Relaxed structures: Ge/Al0.25Ga0.75P0.75Sb0.25 on Ge(110)

Each layer is strained to the substrate's lattice, and an alloy is one quasirandom cell.

Bulk Al0.25Ga0.75P0.75Sb0.25, strained in its (110) plane (4 Al, 12 Ga, 12 P and 4 Sb atoms), relaxed in r2SCAN+rVV10:
32
Lattice="7.9903 0 0 0 11.3 0 0 0 7.9119" pbc="T T T"
Ga 0.006 5.765 0.832
Sb 2.058 4.237 0.949
P 2.038 9.891 0.944
P 5.947 9.893 0.94
Ga 0.001 11.19 0.859
Ga 3.991 0.018 0.958
Sb 5.936 4.242 0.95
Al 3.993 5.953 0.981
P 3.995 1.348 3.012
Sb 0.003 1.361 2.997
Sb 7.985 7.12 3.009
P 3.994 7.155 3.034
Ga 2.109 8.609 2.986
Al 5.86 8.626 2.982
Ga 2.137 2.821 3.11
Ga 5.857 2.819 3.11
P 2.046 4.22 5.01
P 5.95 4.223 5.008
Ga 3.994 5.665 4.996
P 2.037 9.895 4.98
P 5.95 9.892 4.982
Ga 3.993 11.264 4.97
Al 0.007 5.515 5.08
Ga 0 11.128 5.05
Ga 2.024 2.661 6.806
Ga 5.967 2.663 6.807
P 0.004 7.14 6.847
P 0.001 1.323 6.867
P 3.995 1.335 6.878
P 3.998 7.154 6.874
Ga 2.025 8.488 6.89
Al 5.972 8.487 6.893

A superlattice of the two layers (8 Al, 24 Ga, 64 Ge, 24 P and 8 Sb atoms), relaxed in r2SCAN:
128
Lattice="7.9903 0 0 0 11.3 0 0 0 31.8045" pbc="T T T"
Ge 4.003 0.016 0.944
Ge 1.989 4.251 0.928
Ge 6.003 4.251 0.925
Ge 3.996 5.667 0.949
Ge 1.99 9.902 0.894
Ge 6.005 9.89 0.881
Ge 7.986 0.042 0.969
Ge 0.001 5.693 0.974
Ge 0.002 1.499 2.943
Ge 3.996 1.491 2.921
Ge 3.999 7.149 2.921
Ge 7.989 7.156 2.943
Ge 2 8.569 2.945
Ge 5.993 8.577 2.944
Ge 2 2.916 2.965
Ge 5.993 2.915 2.962
Ge 0.001 0.078 4.934
Ge 3.996 0.081 4.928
Ge 0 5.734 4.938
Ge 3.997 5.738 4.934
Ge 2.001 4.32 4.961
Ge 5.991 4.319 4.959
Ge 2 9.967 4.954
Ge 5.992 9.967 4.956
Ge 0.001 1.489 6.934
Ge 3.995 1.489 6.935
Ge 0 7.153 6.937
Ge 3.996 7.154 6.94
Ge 1.999 2.904 6.951
Ge 5.992 2.903 6.95
Ge 1.999 8.566 6.96
Ge 5.993 8.566 6.961
Ge 0 0.084 8.938
Ge 3.995 0.089 8.947
Ge 2 4.326 8.936
Ge 5.99 4.326 8.936
Ge 0 5.732 8.926
Ge 3.995 5.738 8.938
Ge 2 9.968 8.973
Ge 5.991 9.968 8.973
Ge 0 1.522 10.912
Ge 3.995 1.514 10.941
Ge 1.999 2.933 10.939
Ge 5.991 2.934 10.94
Ge 0 7.125 10.932
Ge 3.995 7.12 10.963
Ge 1.997 8.534 10.972
Ge 5.993 8.534 10.97
Ge 0 0.092 12.878
Ge 3.995 0.062 12.908
Ge 1.988 9.985 12.948
Ge 6.003 9.985 12.945
Ge 1.99 4.327 12.957
Ge 5.999 4.326 12.96
Ge 3.995 5.743 12.997
Ge -0.001 5.767 12.964
Ge 2.008 2.754 14.834
Ge 5.982 2.754 14.838
Ge 0 1.354 14.945
Ge 3.994 1.361 14.958
Ge 0 7.188 14.966
Ge 3.995 7.187 14.989
Ge 2.013 8.594 14.974
Ge 5.977 8.593 14.966
Ga 0.003 5.701 16.852
Ga 0.001 11.131 16.867
Sb 2.062 4.199 16.994
Sb 5.931 4.201 16.998
P 2.043 9.859 17.006
P 5.945 9.861 16.995
Ga 3.993 11.296 16.997
Al 3.995 5.918 17.064
Sb 0.003 1.277 19.026
Sb 7.983 7.034 19.047
Ga 2.106 8.518 19.019
Al 5.86 8.535 19.012
P 3.995 1.266 19.074
Ga 2.139 2.725 19.133
Ga 5.856 2.723 19.135
P 3.994 7.079 19.118
P 2.042 4.143 21.026
P 5.953 4.146 21.027
Ga 3.995 5.579 21.048
P 2.034 9.819 21.005
P 5.953 9.816 21.004
Ga 3.993 11.183 21.017
Al 0.006 5.438 21.118
Ga 0 11.058 21.088
Ga 2.022 2.592 22.831
Ga 5.969 2.594 22.832
P 0.001 1.255 22.903
P 3.994 1.266 22.912
P 0.003 7.057 22.887
P 3.999 7.075 22.911
Ga 2.023 8.406 22.908
Al 5.975 8.406 22.909
Ga 0.004 5.693 24.792
Ga 0.001 11.115 24.8
Sb 2.057 4.162 24.892
Sb 5.935 4.165 24.893
Al 3.993 5.877 24.925
P 2.035 9.819 24.858
P 5.949 9.821 24.853
Ga 3.99 11.236 24.887
P 3.994 1.256 26.944
Ga 2.108 8.555 26.897
Al 5.857 8.57 26.892
Sb 0.002 1.265 26.956
Ga 2.137 2.722 27.04
Ga 5.855 2.721 27.041
P 3.993 7.102 26.957
Sb 7.983 7.067 26.965
P 2.054 4.14 28.916
P 5.941 4.145 28.914
Ga 3.992 5.577 28.882
P 2.043 9.81 28.904
P 5.941 9.814 28.902
Ga 3.989 11.21 28.926
Al 0.007 5.396 28.985
Ga 0.002 11.052 29.035
P 0.001 1.347 30.806
P 3.996 1.366 30.805
Ga 2.011 2.724 30.829
Ga 5.981 2.726 30.825
P 0.007 6.967 30.784
P 3.992 6.995 30.791
Al 5.988 8.333 30.755
Ga 2.009 8.359 30.784
